Relaxed point defects in Sc2CuAl3 (R-3m)

Each is one defect in a periodic cell, named by the atoms that it adds and removes. Nearby atoms may have rearranged, and its site needn't be the most stable one. Unless it was free, the lattice is the bulk crystal's, which may come from another functional.

One Sc vacancy (Al24Cu8Sc15, net moment 2.6 μB), relaxed in r2SCAN:
47
Lattice="-5.3292 3.0768 8.3136 -5.3292 -3.0768 -8.3136 0 -6.1537 8.3136" pbc="T T T"
Al -5.329 -7.696 -2.067
Al -9.33 -0.767 -2.067
Al -1.329 -0.767 -2.067
Sc -5.329 -3.077 -0.678
Cu -7.989 -4.613 0.003
Cu -2.669 -4.613 0.003
Cu -5.329 -0.005 0.003
Sc -5.329 -6.152 0.537
Sc -7.992 -1.539 0.537
Sc -2.666 -1.539 0.537
Al -7.984 -6.154 2.083
Al -2.674 -6.154 2.083
Al -9.322 -3.837 2.083
Al -6.656 -3.843 2.069
Al -4.003 -3.843 2.069
Al -1.336 -3.837 2.083
Al -5.329 -1.545 2.069
Al -6.667 0.761 2.083
Al -3.991 0.761 2.083
Sc -5.329 -6.26 3.664
Sc -8.086 -1.485 3.664
Sc -2.573 -1.485 3.664
Cu -5.329 -3.077 4.146
Sc -7.989 -4.612 4.686
Sc -2.67 -4.612 4.686
Sc -5.329 -0.006 4.686
Al -5.329 -4.623 6.219
Al -6.668 -2.304 6.219
Al -3.99 -2.304 6.219
Al -6.681 -6.909 6.253
Al -3.977 -6.909 6.253
Al -9.324 -2.331 6.253
Al -1.334 -2.331 6.253
Al -7.972 0.01 6.253
Al -2.686 0.01 6.253
Sc -7.979 -4.607 7.787
Sc -2.679 -4.607 7.787
Sc -5.329 -0.017 7.787
Sc -5.329 -3.077 8.837
Al -9.326 -5.384 10.377
Al -1.333 -5.384 10.377
Al -5.329 1.538 10.377
Sc -5.329 -3.077 11.94
Cu -7.945 -4.587 12.477
Cu -2.713 -4.587 12.477
Cu -5.329 -0.056 12.477
Cu -5.329 -3.077 16.615

One Cu vacancy (Al24Cu7Sc16, net moment 3 μB), relaxed in r2SCAN:
47
Lattice="-5.3292 3.0768 8.3136 -5.3292 -3.0768 -8.3136 0 -6.1537 8.3136" pbc="T T T"
Cu -2.665 -1.538 -4.157
Sc -5.329 -3.077 -3.629
Al -5.329 -7.685 -2.082
Al -6.661 -5.38 -2.078
Al -3.997 -5.38 -2.078
Al -7.99 -3.078 -2.078
Al -2.669 -3.078 -2.078
Al -9.32 -0.773 -2.082
Al -6.658 -0.772 -2.078
Al -4 -0.772 -2.078
Al -1.338 -0.773 -2.082
Sc -5.329 -3.077 -0.529
Cu -2.665 -4.615 0
Cu -5.329 0 0
Sc -5.329 -6.111 0.534
Sc -7.957 -1.56 0.534
Sc -2.701 -1.56 0.534
Al -6.661 -3.846 2.086
Al -3.998 -3.846 2.086
Al -5.329 -1.539 2.086
Sc -5.329 -6.16 3.623
Sc -7.999 -1.535 3.623
Sc -2.659 -1.535 3.623
Cu -5.329 -3.077 4.157
Cu 0 -3.077 4.157
Cu -2.665 1.538 4.157
Sc -7.999 -4.618 4.691
Sc -2.659 -4.618 4.691
Sc -5.329 0.006 4.691
Al -5.329 -4.614 6.228
Al -6.661 -2.308 6.228
Al -3.998 -2.308 6.228
Sc -7.957 -4.594 7.78
Sc -2.701 -4.594 7.78
Sc -5.329 -0.042 7.78
Cu -2.665 -1.538 8.314
Sc -5.329 -3.077 8.843
Al -9.32 -5.381 10.395
Al -6.658 -5.382 10.392
Al -4 -5.382 10.392
Al -1.338 -5.381 10.395
Al -7.99 -3.075 10.392
Al -2.669 -3.075 10.392
Al -6.661 -0.773 10.392
Al -3.997 -0.773 10.392
Al -5.329 1.531 10.395
Sc -5.329 -3.077 11.942

One Al vacancy (Al23Cu8Sc16), relaxed in r2SCAN:
47
Lattice="-5.3292 3.0768 8.3136 -5.3292 -3.0768 -8.3136 0 -6.1537 8.3136" pbc="T T T"
Al -3.997 -2.314 -6.222
Cu -5.32 -6.139 -4.148
Sc -5.377 -3.07 -3.649
Al -3.975 -5.326 -2.051
Al -3.975 -0.826 -2.106
Sc -5.376 -3.083 -0.51
Cu -7.994 -4.61 0.004
Cu -5.319 -0.016 -0.009
Sc -5.317 -6.145 0.524
Sc -2.663 -1.564 0.515
Sc -7.993 -1.536 0.533
Al -2.665 -6.154 2.078
Al -9.323 -3.845 2.091
Al -6.664 -3.846 2.09
Al -3.997 -3.84 2.065
Al -5.329 -1.538 2.078
Al 0 -1.538 2.078
Al -6.662 0.763 2.092
Sc -5.317 -6.163 3.632
Sc -7.995 -1.513 3.642
Sc -2.665 -1.541 3.624
Cu -2.665 -7.657 4.139
Cu -5.34 -3.061 4.166
Cu -2.665 1.533 4.153
Sc -7.994 -4.59 4.691
Sc -2.666 -4.59 4.668
Sc -5.283 0.007 4.666
Al -6.661 -6.921 6.234
Al -5.329 -4.615 6.235
Al 0 -4.615 6.235
Al -3.997 -2.31 6.236
Al -1.332 -2.31 6.236
Al -2.665 0 6.235
Al -6.683 2.249 6.208
Al -6.683 -2.251 6.263
Sc -7.993 -4.64 7.802
Sc -2.665 -4.641 7.78
Sc -5.281 -0.007 7.805
Cu -7.993 -1.574 8.332
Cu -5.339 3.062 8.305
Sc -5.341 -3.068 8.839
Al -3.994 -5.385 10.38
Al -1.335 -5.385 10.379
Al -2.665 -3.077 10.392
Al -6.662 -0.763 10.379
Sc -5.342 -3.086 11.946
Al -3.997 -3.844 14.548
